Relaxed structures from a DFT study of SiF3N(CH3)2 adsorbed on Si-terminated CoSi2(111)

They can include metastable forms and reference structures, such as a clean host or a free molecule. Learned potentials proposed many of the starting structures, and made any amorphous part.

A slab (C2Co36F3H6NSi73), relaxed in rev-vdW-DF2 with the first 54 atoms held:
121
Lattice="11.3475 0 0 -5.6737 9.8272 0 0 0 30" pbc="T T F"
Si 0 2.184 6
Si 3.783 2.184 6
Si 7.565 2.184 6
Si -1.891 5.46 6
Si 1.891 5.46 6
Si 5.674 5.46 6
Si -3.782 8.735 6
Si 0 8.735 6
Si 3.783 8.735 6
Co 1.891 1.092 6.772
Co 5.674 1.092 6.772
Co 9.456 1.092 6.772
Co 0 4.368 6.772
Co 3.783 4.368 6.772
Co 7.565 4.368 6.772
Co -1.891 7.643 6.772
Co 1.891 7.643 6.772
Co 5.674 7.643 6.772
Si 0 0 7.544
Si 3.783 0 7.544
Si 7.565 0 7.544
Si -1.891 3.276 7.544
Si 1.891 3.276 7.544
Si 5.674 3.276 7.544
Si -3.783 6.552 7.544
Si 0 6.552 7.544
Si 3.783 6.552 7.544
Si 1.891 1.092 9.088
Si 5.674 1.092 9.088
Si 9.456 1.092 9.088
Si 0 4.368 9.088
Si 3.783 4.368 9.088
Si 7.565 4.368 9.088
Si -1.891 7.643 9.088
Si 1.891 7.643 9.088
Si 5.674 7.643 9.088
Co 0 0 9.861
Co 3.783 0 9.861
Co 7.565 0 9.861
Co -1.891 3.276 9.861
Co 1.891 3.276 9.861
Co 5.674 3.276 9.861
Co -3.783 6.552 9.861
Co 0 6.552 9.861
Co 3.783 6.552 9.861
Si 0 2.184 10.633
Si 3.783 2.184 10.633
Si 7.565 2.184 10.633
Si -1.891 5.46 10.633
Si 1.891 5.46 10.633
Si 5.674 5.46 10.633
Si -3.782 8.735 10.633
Si 0 8.735 10.633
Si 3.783 8.735 10.633
Si -1.855 3.256 12.194
Si 1.927 3.256 12.194
Si 5.707 3.256 12.193
Si -3.748 6.532 12.194
Si 0.037 6.532 12.193
Si 3.817 6.531 12.192
Si -5.638 9.806 12.194
Si -1.855 9.808 12.193
Si 1.927 9.805 12.193
Co 0.033 2.165 12.939
Co 3.814 2.166 12.937
Co 7.597 2.165 12.935
Co -1.858 5.442 12.937
Co 1.924 5.441 12.938
Co 5.704 5.442 12.938
Co -3.749 8.718 12.937
Co 0.033 8.717 12.937
Co 3.815 8.716 12.939
Si 1.919 1.076 13.715
Si 5.699 1.077 13.711
Si 9.483 1.075 13.71
Si 0.028 4.353 13.712
Si 3.809 4.355 13.717
Si 7.591 4.353 13.705
Si -1.864 7.63 13.712
Si 1.921 7.626 13.715
Si 5.7 7.627 13.714
Si 0.029 2.167 15.257
Si 3.808 2.175 15.254
Si 7.594 2.169 15.251
Si -1.86 5.444 15.254
Si 1.922 5.445 15.259
Si 5.699 5.445 15.26
Si -3.756 8.719 15.255
Si 0.032 8.717 15.253
Si 3.813 8.714 15.262
Co 1.919 1.076 16.019
Co 5.696 1.078 16.013
Co 9.484 1.077 16.011
Co 0.026 4.352 16.013
Co 3.809 4.367 16.024
Co 7.594 4.351 16.002
Co -1.862 7.632 16.015
Co 1.927 7.622 16.02
Co 5.696 7.624 16.018
Si -1.871 3.264 16.696
Si 1.914 3.264 16.686
Si 5.693 3.265 16.683
Si -3.757 6.54 16.675
Si 0.022 6.542 16.689
Si -5.653 9.813 16.692
Si -1.87 9.815 16.696
Si 1.909 9.821 16.668
Si 3.81 6.548 16.777
H 1.809 5.725 19.006
H 2.175 8.111 19.077
N 3.682 6.655 19.304
H 3.816 8.778 19.277
H 3.135 4.602 19.4
F 5.881 5.054 19.467
C 2.706 5.586 19.63
C 3.126 7.994 19.617
F 6.196 7.624 19.723
Si 5.245 6.395 20.005
H 2.411 5.626 20.692
H 2.939 8.107 20.7
F 5.129 6.248 21.584

A slab (C2Co36F3H6NSi73), relaxed in rev-vdW-DF2 with the first 54 atoms held:
121
Lattice="11.3475 0 0 -5.6737 9.8272 0 0 0 30" pbc="T T F"
Si 0 2.184 6
Si 3.783 2.184 6
Si 7.565 2.184 6
Si -1.891 5.46 6
Si 1.891 5.46 6
Si 5.674 5.46 6
Si -3.782 8.735 6
Si 0 8.735 6
Si 3.783 8.735 6
Co 1.891 1.092 6.772
Co 5.674 1.092 6.772
Co 9.456 1.092 6.772
Co 0 4.368 6.772
Co 3.783 4.368 6.772
Co 7.565 4.368 6.772
Co -1.891 7.643 6.772
Co 1.891 7.643 6.772
Co 5.674 7.643 6.772
Si 0 0 7.544
Si 3.783 0 7.544
Si 7.565 0 7.544
Si -1.891 3.276 7.544
Si 1.891 3.276 7.544
Si 5.674 3.276 7.544
Si -3.783 6.552 7.544
Si 0 6.552 7.544
Si 3.783 6.552 7.544
Si 1.891 1.092 9.088
Si 5.674 1.092 9.088
Si 9.456 1.092 9.088
Si 0 4.368 9.088
Si 3.783 4.368 9.088
Si 7.565 4.368 9.088
Si -1.891 7.643 9.088
Si 1.891 7.643 9.088
Si 5.674 7.643 9.088
Co 0 0 9.861
Co 3.783 0 9.861
Co 7.565 0 9.861
Co -1.891 3.276 9.861
Co 1.891 3.276 9.861
Co 5.674 3.276 9.861
Co -3.783 6.552 9.861
Co 0 6.552 9.861
Co 3.783 6.552 9.861
Si 0 2.184 10.633
Si 3.783 2.184 10.633
Si 7.565 2.184 10.633
Si -1.891 5.46 10.633
Si 1.891 5.46 10.633
Si 5.674 5.46 10.633
Si -3.782 8.735 10.633
Si 0 8.735 10.633
Si 3.783 8.735 10.633
Si -1.854 3.256 12.194
Si 1.926 3.256 12.194
Si 5.71 3.255 12.194
Si -3.745 6.531 12.193
Si 0.035 6.532 12.192
Si 3.817 6.532 12.193
Si -5.638 9.806 12.193
Si -1.855 9.805 12.193
Si 1.927 9.806 12.194
Co 0.032 2.164 12.937
Co 3.814 2.163 12.937
Co 7.598 2.165 12.938
Co -1.857 5.441 12.939
Co 1.922 5.442 12.938
Co 5.707 5.442 12.935
Co -3.749 8.716 12.937
Co 0.033 8.717 12.938
Co 3.814 8.717 12.937
Si 1.917 1.075 13.712
Si 5.701 1.075 13.712
Si 9.484 1.076 13.715
Si 0.028 4.353 13.714
Si 3.809 4.352 13.705
Si 7.593 4.353 13.71
Si -1.861 7.626 13.715
Si 1.916 7.627 13.716
Si 5.7 7.629 13.711
Si 0.028 2.17 15.255
Si 3.813 2.165 15.254
Si 7.594 2.168 15.257
Si -1.857 5.444 15.262
Si 1.917 5.445 15.26
Si 5.702 5.442 15.251
Si -3.749 8.717 15.253
Si 0.028 8.716 15.259
Si 3.804 8.718 15.254
Co 1.917 1.073 16.015
Co 5.701 1.078 16.013
Co 9.485 1.076 16.019
Co 0.029 4.359 16.018
Co 3.812 4.351 16.002
Co 7.592 4.351 16.012
Co -1.854 7.623 16.021
Co 1.906 7.621 16.023
Co 5.697 7.631 16.013
Si -1.868 3.265 16.692
Si 1.915 3.26 16.675
Si 5.695 3.264 16.695
Si -3.767 6.54 16.668
Si 3.802 6.54 16.682
Si -5.652 9.815 16.696
Si -1.871 9.813 16.69
Si 1.914 9.814 16.685
Si 0.019 6.53 16.777
H -0.234 8.68 19.005
H -2.138 7.192 19.08
H -1.916 5.436 19.287
N -0.131 6.592 19.306
H 1.395 8.071 19.396
F 2.343 5.461 19.463
C -1.569 6.423 19.623
C 0.327 7.965 19.629
F 0.259 3.925 19.721
Si 0.863 5.356 20.004
H -1.757 6.535 20.705
H 0.151 8.205 20.691
F 0.939 5.527 21.582

A slab (C2Co36F3H6NSi73), relaxed in rev-vdW-DF2 with the first 54 atoms held:
121
Lattice="11.3475 0 0 -5.6737 9.8272 0 0 0 30" pbc="T T F"
Si 0 2.184 6
Si 3.783 2.184 6
Si 7.565 2.184 6
Si -1.891 5.46 6
Si 1.891 5.46 6
Si 5.674 5.46 6
Si -3.782 8.735 6
Si 0 8.735 6
Si 3.783 8.735 6
Co 1.891 1.092 6.772
Co 5.674 1.092 6.772
Co 9.456 1.092 6.772
Co 0 4.368 6.772
Co 3.783 4.368 6.772
Co 7.565 4.368 6.772
Co -1.891 7.643 6.772
Co 1.891 7.643 6.772
Co 5.674 7.643 6.772
Si 0 0 7.544
Si 3.783 0 7.544
Si 7.565 0 7.544
Si -1.891 3.276 7.544
Si 1.891 3.276 7.544
Si 5.674 3.276 7.544
Si -3.783 6.552 7.544
Si 0 6.552 7.544
Si 3.783 6.552 7.544
Si 1.891 1.092 9.088
Si 5.674 1.092 9.088
Si 9.456 1.092 9.088
Si 0 4.368 9.088
Si 3.783 4.368 9.088
Si 7.565 4.368 9.088
Si -1.891 7.643 9.088
Si 1.891 7.643 9.088
Si 5.674 7.643 9.088
Co 0 0 9.861
Co 3.783 0 9.861
Co 7.565 0 9.861
Co -1.891 3.276 9.861
Co 1.891 3.276 9.861
Co 5.674 3.276 9.861
Co -3.783 6.552 9.861
Co 0 6.552 9.861
Co 3.783 6.552 9.861
Si 0 2.184 10.633
Si 3.783 2.184 10.633
Si 7.565 2.184 10.633
Si -1.891 5.46 10.633
Si 1.891 5.46 10.633
Si 5.674 5.46 10.633
Si -3.782 8.735 10.633
Si 0 8.735 10.633
Si 3.783 8.735 10.633
Si -1.856 3.254 12.194
Si 1.927 3.256 12.193
Si 5.709 3.254 12.193
Si -3.746 6.532 12.194
Si 0.037 6.532 12.194
Si 3.816 6.532 12.193
Si -5.639 9.808 12.194
Si -1.855 9.807 12.194
Si 1.926 9.806 12.192
Co 0.033 2.166 12.937
Co 3.815 2.164 12.937
Co 7.597 2.163 12.938
Co -1.857 5.441 12.937
Co 1.924 5.442 12.937
Co 5.705 5.441 12.935
Co -3.751 8.718 12.938
Co 0.032 8.717 12.938
Co 3.814 8.718 12.938
Si 1.918 1.078 13.714
Si 5.703 1.075 13.716
Si 9.482 1.076 13.714
Si 0.028 4.352 13.713
Si 3.809 4.351 13.711
Si 7.592 4.351 13.704
Si -1.864 7.629 13.711
Si 1.918 7.631 13.715
Si 5.7 7.628 13.71
Si 0.026 2.166 15.255
Si 3.815 2.162 15.254
Si 7.592 2.164 15.261
Si -1.861 5.446 15.255
Si 1.919 5.448 15.253
Si 5.703 5.444 15.251
Si -3.755 8.719 15.255
Si 0.03 8.721 15.259
Si 3.807 8.724 15.26
Co 1.917 1.078 16.017
Co 5.711 1.07 16.023
Co 9.476 1.075 16.019
Co 3.808 4.348 16.013
Co 0.03 4.353 16.016
Co 7.591 4.356 16.001
Co -1.866 7.628 16.013
Co 1.917 7.641 16.02
Co 5.7 7.63 16.011
Si -1.87 3.267 16.676
Si 1.913 3.263 16.695
Si 5.695 3.261 16.682
Si -3.762 6.539 16.695
Si 0.023 6.54 16.688
Si 3.806 6.533 16.666
Si -5.654 9.817 16.691
Si -1.871 9.817 16.686
Si 1.921 9.819 16.779
H 0.206 8.498 18.996
H 2.46 7.632 19.074
H 3.853 8.727 19.266
N 1.943 9.663 19.291
H 5.562 0.38 19.389
F 7.312 2.54 19.466
C 2.83 8.518 19.609
C 0.531 9.347 19.619
F 9.701 1.542 19.723
Si 8.162 1.321 19.999
H 2.838 8.306 20.692
H 0.421 9.073 20.682
F 7.973 1.284 21.577

A slab (C2Co36F3H6NSi73), relaxed in rev-vdW-DF2 with the first 54 atoms held:
121
Lattice="11.3475 0 0 -5.6737 9.8272 0 0 0 30" pbc="T T F"
Si 0 2.184 6
Si 3.783 2.184 6
Si 7.565 2.184 6
Si -1.891 5.46 6
Si 1.891 5.46 6
Si 5.674 5.46 6
Si -3.782 8.735 6
Si 0 8.735 6
Si 3.783 8.735 6
Co 1.891 1.092 6.772
Co 5.674 1.092 6.772
Co 9.456 1.092 6.772
Co 0 4.368 6.772
Co 3.783 4.368 6.772
Co 7.565 4.368 6.772
Co -1.891 7.643 6.772
Co 1.891 7.643 6.772
Co 5.674 7.643 6.772
Si 0 0 7.544
Si 3.783 0 7.544
Si 7.565 0 7.544
Si -1.891 3.276 7.544
Si 1.891 3.276 7.544
Si 5.674 3.276 7.544
Si -3.783 6.552 7.544
Si 0 6.552 7.544
Si 3.783 6.552 7.544
Si 1.891 1.092 9.088
Si 5.674 1.092 9.088
Si 9.456 1.092 9.088
Si 0 4.368 9.088
Si 3.783 4.368 9.088
Si 7.565 4.368 9.088
Si -1.891 7.643 9.088
Si 1.891 7.643 9.088
Si 5.674 7.643 9.088
Co 0 0 9.861
Co 3.783 0 9.861
Co 7.565 0 9.861
Co -1.891 3.276 9.861
Co 1.891 3.276 9.861
Co 5.674 3.276 9.861
Co -3.783 6.552 9.861
Co 0 6.552 9.861
Co 3.783 6.552 9.861
Si 0 2.184 10.633
Si 3.783 2.184 10.633
Si 7.565 2.184 10.633
Si -1.891 5.46 10.633
Si 1.891 5.46 10.633
Si 5.674 5.46 10.633
Si -3.782 8.735 10.633
Si 0 8.735 10.633
Si 3.783 8.735 10.633
Si -1.856 3.255 12.194
Si 1.929 3.256 12.194
Si 5.709 3.255 12.194
Si -3.748 6.532 12.193
Si 0.037 6.532 12.194
Si 3.819 6.531 12.192
Si -5.638 9.804 12.194
Si -1.856 9.807 12.193
Si 1.927 9.805 12.194
Co 0.033 2.164 12.936
Co 3.816 2.166 12.937
Co 7.597 2.164 12.938
Co -1.859 5.442 12.936
Co 1.926 5.441 12.938
Co 5.706 5.44 12.937
Co -3.75 8.717 12.937
Co 0.032 8.717 12.937
Co 3.815 8.715 12.939
Si 1.92 1.076 13.712
Si 5.7 1.076 13.714
Si 9.484 1.075 13.71
Si 0.028 4.353 13.705
Si 3.81 4.355 13.716
Si 7.591 4.352 13.712
Si -1.864 7.629 13.712
Si 1.92 7.627 13.714
Si 5.698 7.626 13.715
Si 0.029 2.168 15.253
Si 3.814 2.174 15.254
Si 7.594 2.167 15.256
Si -1.866 5.443 15.253
Si 1.923 5.445 15.261
Si 5.7 5.444 15.258
Si -3.758 8.716 15.254
Si 0.031 8.718 15.255
Si 3.808 8.713 15.262
Co 1.923 1.078 16.015
Co 5.7 1.075 16.017
Co 9.482 1.077 16.012
Co 0.024 4.35 16.002
Co 3.81 4.366 16.023
Co 7.592 4.351 16.014
Co -1.866 7.631 16.015
Co 1.922 7.624 16.019
Co 5.691 7.621 16.02
Si -1.869 3.263 16.696
Si 1.915 3.266 16.683
Si 5.693 3.261 16.685
Si -3.761 6.542 16.688
Si 0.018 6.538 16.677
Si -5.649 9.819 16.667
Si -1.869 9.814 16.696
Si 1.913 9.813 16.693
Si 3.797 6.546 16.778
H 5.794 5.706 19.001
H 5.439 8.094 19.08
N 3.927 6.644 19.304
H 3.801 8.768 19.276
H 4.464 4.589 19.399
F 1.725 5.048 19.468
C 4.898 5.571 19.628
C 4.487 7.98 19.618
F 1.415 7.618 19.725
Si 2.364 6.388 20.006
H 5.196 5.61 20.689
H 4.672 8.093 20.701
F 2.48 6.24 21.584

A slab (C2Co36F3H6NSi73), relaxed in rev-vdW-DF2 with the first 54 atoms held:
121
Lattice="11.3475 0 0 -5.6737 9.8272 0 0 0 30" pbc="T T F"
Si 0 2.184 6
Si 3.783 2.184 6
Si 7.565 2.184 6
Si -1.891 5.46 6
Si 1.891 5.46 6
Si 5.674 5.46 6
Si -3.782 8.735 6
Si 0 8.735 6
Si 3.783 8.735 6
Co 1.891 1.092 6.772
Co 5.674 1.092 6.772
Co 9.456 1.092 6.772
Co 0 4.368 6.772
Co 3.783 4.368 6.772
Co 7.565 4.368 6.772
Co -1.891 7.643 6.772
Co 1.891 7.643 6.772
Co 5.674 7.643 6.772
Si 0 0 7.544
Si 3.783 0 7.544
Si 7.565 0 7.544
Si -1.891 3.276 7.544
Si 1.891 3.276 7.544
Si 5.674 3.276 7.544
Si -3.783 6.552 7.544
Si 0 6.552 7.544
Si 3.783 6.552 7.544
Si 1.891 1.092 9.088
Si 5.674 1.092 9.088
Si 9.456 1.092 9.088
Si 0 4.368 9.088
Si 3.783 4.368 9.088
Si 7.565 4.368 9.088
Si -1.891 7.643 9.088
Si 1.891 7.643 9.088
Si 5.674 7.643 9.088
Co 0 0 9.861
Co 3.783 0 9.861
Co 7.565 0 9.861
Co -1.891 3.276 9.861
Co 1.891 3.276 9.861
Co 5.674 3.276 9.861
Co -3.783 6.552 9.861
Co 0 6.552 9.861
Co 3.783 6.552 9.861
Si 0 2.184 10.633
Si 3.783 2.184 10.633
Si 7.565 2.184 10.633
Si -1.891 5.46 10.633
Si 1.891 5.46 10.633
Si 5.674 5.46 10.633
Si -3.782 8.735 10.633
Si 0 8.735 10.633
Si 3.783 8.735 10.633
Si -1.855 3.256 12.194
Si 1.929 3.257 12.194
Si 5.708 3.256 12.193
Si -3.747 6.531 12.194
Si 0.037 6.531 12.194
Si 3.819 6.53 12.192
Si -5.638 9.805 12.194
Si -1.856 9.807 12.193
Si 1.927 9.805 12.194
Co 0.034 2.165 12.936
Co 3.815 2.165 12.937
Co 7.596 2.165 12.936
Co -1.858 5.442 12.938
Co 1.925 5.442 12.939
Co 5.707 5.441 12.937
Co -3.75 8.716 12.937
Co 0.032 8.717 12.937
Co 3.816 8.714 12.938
Si 1.919 1.075 13.712
Si 5.7 1.076 13.712
Si 9.483 1.075 13.705
Si 0.029 4.353 13.71
Si 3.81 4.355 13.715
Si 7.592 4.353 13.711
Si -1.864 7.629 13.714
Si 1.92 7.627 13.714
Si 5.699 7.626 13.716
Si 0.028 2.167 15.253
Si 3.812 2.172 15.254
Si 7.593 2.17 15.253
Si -1.862 5.443 15.255
Si 1.923 5.448 15.262
Si 5.701 5.444 15.258
Si -3.758 8.713 15.254
Si 0.031 8.717 15.255
Si 3.811 8.716 15.261
Co 1.92 1.071 16.015
Co 5.698 1.077 16.015
Co 9.484 1.08 16.002
Co 0.026 4.353 16.012
Co 3.81 4.364 16.02
Co 7.593 4.352 16.013
Co -1.863 7.63 16.017
Co 1.924 7.626 16.019
Co 5.689 7.621 16.023
Si -1.869 3.263 16.696
Si 1.911 3.258 16.667
Si 5.693 3.263 16.688
Si -3.76 6.542 16.684
Si 0.023 6.54 16.693
Si -5.653 9.812 16.682
Si -1.869 9.814 16.695
Si 1.912 9.819 16.677
Si 3.795 6.542 16.778
H 5.518 5.227 19
H 3.268 4.349 19.077
H 1.869 5.437 19.271
N 3.775 6.382 19.298
H 5.826 6.937 19.395
F 4.066 9.087 19.466
C 2.893 5.233 19.614
C 5.188 6.073 19.624
F 1.681 8.078 19.722
Si 3.221 7.866 20.002
H 2.887 5.018 20.697
H 5.301 5.797 20.687
F 3.408 7.835 21.58
